Relaxed structures: P-4m2 InGaAs2(100) [zincblende (110)] on P2/c ZnWO4(110)

3 cells of InGaAs2(100) on 2 of ZnWO4(110), with [01-1] along [1-10]; the film is strained by +1.8% and −3.5% in the plane and +0.5% along its normal. The learned potential PET-MAD placed the film on the substrate, for up to three pairs of terminations. DFT then relaxed up to 6 Å on each side of the interface, with the rest of the substrate held and the rest of the film rigid, and the same atoms of each slab alone.

The interface (36 As, 18 Ga, 18 In, 80 O, 20 W and 20 Zn atoms), relaxed in r2SCAN+rVV10:
192
Lattice="-0.0391 7.3543 0 -9.8166 0 0 0 0 57.6" pbc="T T F"
O -9.085 0.321 7.152
O -4.176 0.321 7.152
O -6.92 6.488 8.382
O -2.012 6.488 8.382
W -8.402 0.09 8.682
W -3.494 0.09 8.682
O -7.724 1.824 9.033
O -2.816 1.824 9.033
O -9.292 5.501 9.068
O -4.384 5.501 9.068
Zn -8.389 3.778 9.261
Zn -3.481 3.778 9.261
O -5.066 0.366 9.866
O -0.158 0.366 9.866
O -6.588 4.178 9.87
O -1.679 4.178 9.87
Zn -6.116 2.008 10.239
Zn -1.208 2.008 10.239
W -5.995 5.893 10.153
W -1.087 5.893 10.153
O -7.509 6.775 10.772
O -2.6 6.775 10.772
O -9.284 3.026 10.888
O -4.375 3.026 10.888
O -5.266 5.697 11.797
O -0.357 5.697 11.797
O -6.985 1.99 12.014
O -2.077 1.99 12.014
W -8.535 2.971 12.532
W -3.626 2.971 12.532
Zn -8.522 6.643 12.472
Zn -3.614 6.643 12.472
O -7.772 4.571 12.72
O -2.864 4.571 12.72
O -9.439 1.061 12.774
O -4.531 1.061 12.774
O -5.175 3.277 13.571
O -0.266 3.277 13.571
O -6.857 7.103 13.604
O -1.949 7.103 13.604
W -6.077 1.366 13.826
W -1.168 1.366 13.826
Zn -6.096 5.064 13.809
Zn -1.188 5.064 13.809
O -7.629 2.349 14.331
O -2.72 2.349 14.331
O -9.311 6.029 14.484
O -4.403 6.029 14.484
O -5.335 1.265 15.455
O -0.427 1.265 15.455
O -7.018 4.945 15.608
O -2.11 4.945 15.608
Zn -8.55 2.23 16.13
Zn -3.642 2.23 16.13
W -8.57 5.928 16.113
W -3.662 5.928 16.113
O -7.79 0.191 16.335
O -2.881 0.191 16.335
O -9.472 4.017 16.367
O -4.564 4.017 16.367
O -6.857 2.702 17.209
O -1.949 2.702 17.209
O -5.214 6.23 17.177
O -0.305 6.23 17.177
Zn -6.096 0.663 17.414
Zn -1.188 0.663 17.414
W -6.116 4.32 17.431
W -1.208 4.32 17.431
O -7.668 5.303 17.937
O -2.759 5.303 17.937
O -9.311 1.629 18.089
O -4.403 1.629 18.089
O -5.375 4.219 19.061
O -0.466 4.219 19.061
O -7.018 0.544 19.213
O -2.11 0.544 19.213
W -8.57 1.528 19.719
W -3.662 1.528 19.719
Zn -8.589 5.184 19.735
Zn -3.681 5.184 19.735
O -7.829 3.145 19.94
O -2.92 3.145 19.94
O -9.511 6.971 19.973
O -4.603 6.971 19.973
O -5.201 1.84 20.782
O -0.307 1.827 20.785
O -6.901 5.646 20.847
O -2.006 5.665 20.83
Zn -6.133 3.619 21.032
Zn -1.255 3.614 21.021
W -6.147 7.262 21.046
W -1.242 7.269 21.035
O -7.664 0.901 21.528
O -2.749 0.907 21.532
O -9.372 4.557 21.662
O -4.456 4.579 21.788
O -5.412 7.223 22.652
O -0.529 7.172 22.686
O -7.091 3.464 22.793
O -2.225 3.506 22.837
Zn -8.547 0.731 23.27
Zn -3.742 0.815 23.25
W -8.665 4.469 23.313
W -3.798 4.512 23.454
O -9.538 2.473 23.551
O -7.978 6.114 23.635
O -4.689 2.536 23.673
O -3.046 6.128 23.679
O -0.417 4.72 24.292
O -2.105 1.234 24.362
O -5.332 4.817 24.45
W -1.317 2.84 24.509
O -7.09 1.209 24.585
W -6.315 2.805 24.629
Zn -1.326 6.638 24.634
O -7.785 3.912 25.071
O -2.841 3.83 25.196
Zn -6.744 5.856 25.307
O -0.638 2.764 26.211
O -5.69 2.897 26.297
In -0.267 6.473 26.973
As -3.732 0.732 27.188
In -3.459 3.323 27.375
As -7.494 6.309 27.47
As -0.866 3.845 27.701
In -6.184 1.18 27.771
As -4.198 4.994 29.301
As -0.808 0.073 29.383
As -7.427 2.68 29.448
Ga -6.624 5.011 29.404
Ga -3.272 7.341 29.422
Ga -0.037 2.408 29.523
In -3.393 3.674 31.434
As -4.004 1.11 31.482
In -6.583 1.26 31.49
As -0.793 3.603 31.527
As -7.297 6.078 31.511
In -0.05 6.123 31.486
Ga -3.276 0.017 33.561
As -0.848 0.128 33.562
Ga -0.017 2.468 33.561
As -7.405 2.58 33.562
Ga -6.574 4.92 33.561
As -4.146 5.031 33.562
As -4.019 1.14 35.636
In -6.595 1.223 35.637
As -0.759 3.591 35.636
In -3.336 3.674 35.637
As -7.317 6.043 35.636
In -0.077 6.125 35.637
Ga -3.276 0.017 37.712
As -0.848 0.128 37.712
Ga -0.017 2.468 37.712
As -7.405 2.58 37.712
Ga -6.574 4.92 37.712
As -4.146 5.031 37.712
As -4.019 1.14 39.787
In -6.595 1.223 39.788
As -0.759 3.591 39.787
In -3.336 3.674 39.788
As -7.317 6.043 39.787
In -0.077 6.125 39.788
Ga -3.276 0.017 41.863
As -0.848 0.128 41.863
Ga -0.017 2.468 41.863
As -7.405 2.58 41.863
Ga -6.574 4.92 41.863
As -4.146 5.031 41.863
As -4.019 1.14 43.938
In -6.595 1.223 43.939
As -0.759 3.591 43.938
In -3.336 3.674 43.939
As -7.317 6.043 43.938
In -0.077 6.125 43.939
As -0.832 0.095 46.05
Ga -0.013 2.449 45.982
As -7.39 2.546 46.05
Ga -6.57 4.9 45.982
As -4.131 4.997 46.05
Ga -3.311 7.351 45.982
As -4.021 1.159 48.03
As -0.762 3.611 48.03
As -7.319 6.062 48.03
In -6.603 1.255 48.233
In -3.343 3.707 48.233
In -0.084 6.158 48.233
Ga -9.61 2.14 49.701
Ga -6.35 4.591 49.701
Ga -3.091 7.043 49.701
As -0.771 0.027 50.483
As -7.328 2.479 50.483
As -4.069 4.93 50.483

The strained slab of P-4m2 InGaAs2(100) [zincblende (110)] alone (36 As, 18 Ga and 18 In atoms), relaxed in r2SCAN+rVV10:
72
Lattice="-0.0391 7.3543 0 -9.8166 0 0 0 0 38.4" pbc="T T F"
As -3.882 0.959 7.534
As -0.624 3.41 7.534
As -7.181 5.862 7.534
In -6.364 0.88 8.165
In -3.105 3.331 8.165
In -9.662 5.783 8.165
Ga -3.297 0.041 9.743
Ga -0.038 2.493 9.743
Ga -6.596 4.944 9.743
As -0.857 0.134 9.795
As -7.414 2.585 9.795
As -4.155 5.036 9.795
As -4.017 1.117 11.869
In -6.606 1.21 11.887
As -0.758 3.568 11.869
In -3.346 3.662 11.887
As -7.316 6.019 11.869
In -0.087 6.114 11.887
Ga -3.289 0.012 13.951
As -0.861 0.123 13.951
Ga -0.03 2.463 13.951
As -7.418 2.575 13.951
Ga -6.587 4.915 13.951
As -4.159 5.026 13.951
As -4.032 1.135 16.026
In -6.608 1.218 16.027
As -0.772 3.586 16.026
In -3.349 3.669 16.027
As -7.33 6.038 16.026
In -0.09 6.121 16.027
Ga -3.289 0.012 18.102
As -0.861 0.123 18.102
Ga -0.03 2.463 18.102
As -7.418 2.575 18.102
Ga -6.587 4.915 18.102
As -4.159 5.026 18.102
As -4.032 1.135 20.177
In -6.608 1.218 20.178
As -0.772 3.586 20.177
In -3.349 3.669 20.178
As -7.33 6.038 20.177
In -0.09 6.121 20.178
Ga -3.289 0.012 22.253
As -0.861 0.123 22.253
Ga -0.03 2.463 22.253
As -7.418 2.575 22.253
Ga -6.587 4.915 22.253
As -4.159 5.026 22.253
As -4.032 1.135 24.328
In -6.608 1.218 24.328
As -0.772 3.586 24.328
In -3.349 3.669 24.328
As -7.33 6.038 24.328
In -0.09 6.121 24.328
As -0.845 0.09 26.44
Ga -0.026 2.444 26.371
As -7.403 2.541 26.44
Ga -6.583 4.895 26.371
As -4.144 4.993 26.44
Ga -3.324 7.347 26.371
As -4.034 1.154 28.42
As -0.775 3.606 28.42
As -7.332 6.057 28.42
In -6.615 1.25 28.623
In -3.356 3.702 28.623
In -0.097 6.153 28.623
Ga -9.623 2.135 30.09
Ga -6.363 4.587 30.09
Ga -3.104 7.038 30.09
As -0.784 0.022 30.872
As -7.341 2.474 30.872
As -4.082 4.925 30.872

The interface (36 As, 18 Ga, 18 In, 80 O, 20 W and 20 Zn atoms), relaxed in r2SCAN+rVV10:
192
Lattice="-0.0391 7.3543 0 -9.8166 0 0 0 0 57.6" pbc="T T F"
O -9.085 0.321 7.298
O -4.176 0.321 7.298
O -6.92 6.488 8.528
O -2.012 6.488 8.528
W -8.402 0.09 8.829
W -3.494 0.09 8.829
O -7.724 1.824 9.18
O -2.816 1.824 9.18
O -9.292 5.501 9.215
O -4.384 5.501 9.215
Zn -8.389 3.778 9.408
Zn -3.481 3.778 9.408
O -5.066 0.366 10.012
O -0.158 0.366 10.012
O -6.588 4.178 10.017
O -1.679 4.178 10.017
W -5.995 5.893 10.3
W -1.087 5.893 10.3
Zn -6.116 2.008 10.386
Zn -1.208 2.008 10.386
O -7.509 6.775 10.919
O -2.6 6.775 10.919
O -9.284 3.026 11.035
O -4.375 3.026 11.035
O -5.266 5.697 11.944
O -0.357 5.697 11.944
O -6.985 1.99 12.161
O -2.077 1.99 12.161
Zn -8.522 6.643 12.619
Zn -3.614 6.643 12.619
W -8.535 2.971 12.678
W -3.626 2.971 12.678
O -9.439 1.061 12.92
O -4.531 1.061 12.92
O -7.772 4.571 12.867
O -2.864 4.571 12.867
O -5.175 3.277 13.718
O -0.266 3.277 13.718
O -6.857 7.103 13.751
O -1.949 7.103 13.751
W -6.077 1.366 13.972
W -1.168 1.366 13.972
Zn -6.096 5.064 13.955
Zn -1.188 5.064 13.955
O -7.629 2.349 14.478
O -2.72 2.349 14.478
O -9.311 6.029 14.63
O -4.403 6.029 14.63
O -5.335 1.265 15.602
O -0.427 1.265 15.602
O -7.018 4.945 15.754
O -2.11 4.945 15.754
Zn -8.55 2.23 16.277
Zn -3.642 2.23 16.277
W -8.57 5.928 16.26
W -3.662 5.928 16.26
O -7.79 0.191 16.481
O -2.881 0.191 16.481
O -9.472 4.017 16.514
O -4.564 4.017 16.514
O -5.214 6.23 17.323
O -0.305 6.23 17.323
O -6.857 2.702 17.356
O -1.949 2.702 17.356
Zn -6.096 0.663 17.561
Zn -1.188 0.663 17.561
W -6.116 4.32 17.578
W -1.208 4.32 17.578
O -7.668 5.303 18.083
O -2.759 5.303 18.083
O -9.311 1.629 18.236
O -4.403 1.629 18.236
O -5.375 4.219 19.207
O -0.466 4.219 19.207
O -7.018 0.544 19.36
O -2.11 0.544 19.36
W -8.57 1.528 19.865
W -3.662 1.528 19.865
Zn -8.589 5.184 19.882
Zn -3.681 5.184 19.882
O -7.829 3.145 20.087
O -2.92 3.145 20.087
O -9.511 6.971 20.119
O -4.603 6.971 20.119
O -5.194 1.835 20.949
O -0.312 1.822 20.92
O -6.88 5.669 20.974
O -2.022 5.655 20.978
Zn -6.129 3.619 21.175
Zn -1.244 3.617 21.164
W -6.135 7.273 21.207
W -1.248 7.258 21.185
O -7.645 0.913 21.657
O -2.763 0.896 21.685
O -9.382 4.577 21.762
O -4.455 4.603 21.982
O -0.536 7.17 22.816
O -7.088 3.525 22.902
O -5.428 7.196 22.862
O -2.247 3.48 22.977
Zn -8.609 0.781 23.353
Zn -3.714 0.828 23.44
W -8.66 4.515 23.419
O -9.544 2.511 23.563
W -3.791 4.473 23.634
O -7.981 6.17 23.659
O -4.664 2.547 23.898
O -3.041 6.083 23.947
O -0.418 4.745 24.388
O -2.017 1.187 24.495
O -7.068 1.242 24.555
W -1.273 2.818 24.6
O -5.344 4.772 24.644
W -6.363 2.876 24.806
Zn -6.432 6.441 24.923
Zn -1.33 6.592 25.015
O -7.857 3.917 25.163
O -2.744 3.787 25.418
O -0.438 2.724 26.218
O -5.944 2.75 26.519
Ga -9.722 6.401 27.05
As -3.626 0.977 27.15
As -7.204 6.566 27.182
Ga -2.965 3.321 27.504
As -0.554 3.888 27.655
Ga -5.932 1.26 27.814
In -6.375 5.024 29.2
As -3.798 4.754 29.358
As -0.42 7.132 29.408
In -2.989 7.264 29.398
In -9.506 2.276 29.547
As -6.946 2.477 29.626
As -7.069 6.224 31.449
As -3.779 1.276 31.476
Ga -3.039 3.649 31.471
As -0.587 3.763 31.504
Ga -9.497 6.089 31.514
Ga -6.202 1.209 31.568
As -6.977 2.329 33.573
In -9.553 2.411 33.574
As -3.717 4.78 33.573
In -6.294 4.863 33.574
As -0.458 7.231 33.573
In -3.035 7.314 33.574
Ga -6.234 1.206 35.649
As -3.806 1.317 35.649
Ga -2.975 3.657 35.649
As -0.546 3.768 35.649
Ga -9.532 6.109 35.649
As -7.104 6.22 35.649
As -6.977 2.329 37.724
In -9.553 2.411 37.725
As -3.717 4.78 37.724
In -6.294 4.863 37.725
As -0.458 7.231 37.724
In -3.035 7.314 37.725
Ga -6.234 1.206 39.8
As -3.806 1.317 39.8
Ga -2.975 3.657 39.8
As -0.546 3.768 39.8
Ga -9.532 6.109 39.8
As -7.104 6.22 39.8
As -6.977 2.329 41.875
In -9.553 2.411 41.875
As -3.717 4.78 41.875
In -6.294 4.863 41.875
As -0.458 7.231 41.875
In -3.035 7.314 41.875
Ga -6.234 1.206 43.95
As -3.806 1.317 43.951
Ga -2.975 3.657 43.95
As -0.546 3.768 43.951
Ga -9.532 6.109 43.95
As -7.104 6.22 43.951
As -6.967 2.312 46.03
In -9.556 2.405 46.01
As -3.707 4.764 46.03
In -6.296 4.857 46.01
As -0.448 7.215 46.03
In -3.037 7.308 46.01
As -3.799 1.324 48.111
As -0.54 3.775 48.111
As -7.097 6.227 48.111
Ga -6.232 1.231 48.159
Ga -2.973 3.683 48.159
Ga -9.53 6.134 48.159
In -9.308 2.064 49.733
In -6.049 4.516 49.733
In -2.789 6.967 49.733
As -6.829 2.149 50.372
As -3.57 4.601 50.372
As -0.311 7.052 50.372

The strained slab of P-4m2 InGaAs2(100) [zincblende (110)] alone (36 As, 18 Ga and 18 In atoms), relaxed in r2SCAN+rVV10:
72
Lattice="-0.0391 7.3543 0 -9.8166 0 0 0 0 38.4" pbc="T T F"
As -3.731 1.243 7.533
As -0.472 3.694 7.533
As -7.03 6.146 7.533
Ga -6.007 0.903 8.324
Ga -2.748 3.354 8.325
Ga -9.306 5.805 8.325
In -3.006 0.019 9.777
In -9.563 2.471 9.777
In -6.304 4.923 9.777
As -6.982 2.382 9.988
As -3.724 4.834 9.988
As -0.464 7.286 9.988
Ga -6.235 1.216 12.035
As -3.794 1.312 11.953
Ga -2.976 3.667 12.034
As -0.535 3.764 11.953
Ga -9.533 6.118 12.034
As -7.093 6.215 11.954
In -9.555 2.44 14.072
As -6.979 2.357 14.072
As -3.719 4.809 14.072
In -6.296 4.891 14.072
In -3.037 7.343 14.072
As -0.46 7.26 14.072
Ga -6.236 1.234 16.148
As -3.808 1.346 16.148
Ga -2.977 3.686 16.148
As -0.548 3.797 16.148
Ga -9.534 6.137 16.148
As -7.106 6.248 16.148
In -9.555 2.44 18.223
As -6.979 2.357 18.223
As -3.719 4.809 18.223
In -6.296 4.891 18.223
In -3.037 7.343 18.223
As -0.46 7.26 18.223
Ga -6.236 1.234 20.298
As -3.808 1.346 20.299
Ga -2.977 3.686 20.298
As -0.548 3.797 20.299
Ga -9.534 6.137 20.298
As -7.106 6.248 20.299
In -9.555 2.44 22.374
As -6.979 2.357 22.373
As -3.719 4.809 22.373
In -6.296 4.891 22.374
In -3.037 7.343 22.374
As -0.46 7.26 22.373
Ga -6.236 1.234 24.449
As -3.808 1.346 24.449
Ga -2.977 3.686 24.449
As -0.548 3.797 24.449
Ga -9.534 6.137 24.449
As -7.106 6.248 24.449
As -6.969 2.341 26.528
In -9.558 2.434 26.509
As -3.709 4.792 26.528
In -6.298 4.886 26.509
As -0.45 7.244 26.528
In -3.039 7.337 26.509
As -3.801 1.352 28.61
As -0.542 3.804 28.61
As -7.099 6.255 28.61
Ga -6.234 1.26 28.658
Ga -2.975 3.711 28.658
Ga -9.532 6.163 28.658
In -9.31 2.093 30.231
In -6.051 4.545 30.231
In -2.791 6.996 30.231
As -6.831 2.178 30.871
As -3.572 4.629 30.871
As -0.313 7.081 30.871

The interface (36 As, 18 Ga, 18 In, 80 O, 20 W and 20 Zn atoms), relaxed in r2SCAN+rVV10:
192
Lattice="-0.0391 7.3543 0 -9.8166 0 0 0 0 57.6" pbc="T T F"
O -6.193 1.726 7.225
O -1.285 1.726 7.225
O -5.586 4.654 7.458
O -0.678 4.654 7.458
W -6.214 3.131 8.229
W -1.306 3.131 8.229
Zn -5.754 6.286 8.325
Zn -0.846 6.286 8.325
O -7.893 3.531 8.625
O -2.985 3.531 8.625
O -9.196 0.104 8.737
O -4.288 0.104 8.737
O -5.377 2.743 9.798
O -0.469 2.743 9.798
O -6.985 6.388 9.838
O -2.077 6.388 9.838
W -8.498 0.027 10.365
W -3.589 0.027 10.365
Zn -8.591 3.642 10.443
Zn -3.683 3.642 10.443
O -7.76 1.621 10.626
O -2.852 1.621 10.626
O -9.487 5.458 10.594
O -4.578 5.458 10.594
O -5.144 0.314 11.435
O -0.236 0.314 11.435
O -6.857 4.178 11.493
O -1.949 4.178 11.493
Zn -6.064 2.11 11.665
Zn -1.155 2.11 11.665
W -6.091 5.77 11.722
W -1.183 5.77 11.722
O -7.644 6.737 12.195
O -2.736 6.737 12.195
O -9.28 3.071 12.373
O -4.372 3.071 12.373
O -5.335 5.665 13.335
O -0.427 5.665 13.335
O -6.979 1.991 13.488
O -2.071 1.991 13.488
W -8.531 2.974 13.993
W -3.623 2.974 13.993
Zn -8.55 6.631 14.01
Zn -3.642 6.631 14.01
O -9.433 1.063 14.248
O -4.525 1.063 14.248
O -7.79 4.592 14.215
O -2.881 4.592 14.215
O -5.175 3.277 15.057
O -0.266 3.277 15.057
O -6.857 7.103 15.09
O -1.949 7.103 15.09
W -6.077 1.366 15.311
W -1.168 1.366 15.311
Zn -6.096 5.064 15.294
Zn -1.188 5.064 15.294
O -7.629 2.349 15.817
O -2.72 2.349 15.817
O -9.311 6.029 15.969
O -4.403 6.029 15.969
O -5.335 1.265 16.941
O -0.427 1.265 16.941
O -7.018 4.945 17.093
O -2.11 4.945 17.093
Zn -8.55 2.23 17.616
Zn -3.642 2.23 17.616
W -8.57 5.928 17.599
W -3.662 5.928 17.599
O -7.79 0.191 17.82
O -2.881 0.191 17.82
O -9.472 4.017 17.853
O -4.564 4.017 17.853
O -6.857 2.702 18.695
O -1.949 2.702 18.695
O -5.214 6.23 18.662
O -0.305 6.23 18.662
Zn -6.096 0.663 18.9
Zn -1.188 0.663 18.9
W -6.116 4.32 18.917
W -1.208 4.32 18.917
O -7.668 5.303 19.422
O -2.759 5.303 19.422
O -9.311 1.629 19.574
O -4.403 1.629 19.574
O -5.382 4.23 20.547
O -0.468 4.224 20.544
O -7.023 0.522 20.706
O -2.104 0.552 20.694
W -8.568 1.516 21.192
W -3.659 1.511 21.199
Zn -8.578 5.191 21.203
Zn -3.681 5.159 21.233
O -7.82 3.132 21.427
O -2.948 3.142 21.433
O -9.512 6.977 21.427
O -4.595 6.922 21.504
O -5.207 1.782 22.262
O -0.287 1.853 22.257
O -2.017 5.678 22.333
O -6.948 5.623 22.389
Zn -6.182 3.524 22.533
Zn -1.22 3.63 22.45
W -1.21 7.27 22.54
W -6.158 7.238 22.553
O -7.67 0.904 23.049
O -2.716 0.908 23.021
O -9.404 4.649 23.136
O -4.583 4.321 23.339
O -0.398 7.283 24.115
O -5.509 7.19 24.18
O -1.975 3.614 24.29
O -7.125 3.446 24.36
Zn -3.634 0.427 24.689
W -8.498 4.512 24.67
W -3.573 4.141 24.802
Zn -8.446 0.682 24.853
O -3.271 5.904 25.07
O -4.038 2.224 25.303
O -7.931 6.09 25.36
O -9.529 3.768 25.893
As -7.45 1.599 27.011
As -0.945 6.835 27.149
In -4.906 1.815 27.26
As -3.986 4.177 27.41
In -1.322 4.308 27.447
In -8.241 6.573 27.618
As -3.953 0.338 29.228
Ga -8.078 2.659 29.206
Ga -1.51 0.299 29.311
As -0.666 2.652 29.314
As -7.164 4.981 29.297
Ga -4.751 5.387 29.356
As -7.315 1.631 31.336
In -8.022 6.44 31.336
In -4.736 1.618 31.357
In -1.457 4.051 31.37
As -4.041 4.155 31.373
As -0.792 6.584 31.386
As -3.921 0.229 33.434
Ga -1.492 0.34 33.434
As -0.662 2.68 33.434
Ga -8.05 2.792 33.434
As -7.219 5.132 33.434
Ga -4.791 5.243 33.434
In -4.731 1.586 35.51
As -7.307 1.669 35.509
In -1.471 4.037 35.51
As -4.048 4.12 35.509
In -8.029 6.489 35.51
As -0.789 6.572 35.509
As -3.921 0.229 37.585
Ga -1.492 0.34 37.585
As -0.662 2.68 37.585
Ga -8.05 2.792 37.585
As -7.219 5.132 37.585
Ga -4.791 5.243 37.585
In -4.731 1.586 39.661
As -7.307 1.669 39.66
In -1.471 4.037 39.661
As -4.048 4.12 39.66
In -8.029 6.489 39.661
As -0.789 6.572 39.66
As -3.921 0.229 41.736
Ga -1.492 0.34 41.736
As -0.662 2.68 41.736
Ga -8.05 2.792 41.736
As -7.219 5.132 41.736
Ga -4.791 5.243 41.736
In -4.731 1.586 43.811
As -7.307 1.669 43.811
In -1.471 4.037 43.811
As -4.048 4.12 43.811
In -8.029 6.489 43.811
As -0.789 6.572 43.811
As -3.936 0.263 45.923
Ga -1.496 0.36 45.854
As -0.677 2.714 45.923
Ga -8.054 2.812 45.854
As -7.234 5.165 45.923
Ga -4.795 5.263 45.854
As -7.305 1.649 47.903
As -4.046 4.101 47.903
As -0.787 6.552 47.903
In -4.723 1.553 48.106
In -1.464 4.005 48.106
In -8.022 6.456 48.106
Ga -1.716 0.669 49.574
Ga -8.274 3.12 49.574
Ga -5.014 5.572 49.574
As -3.997 0.33 50.355
As -0.738 2.781 50.355
As -7.296 5.233 50.355
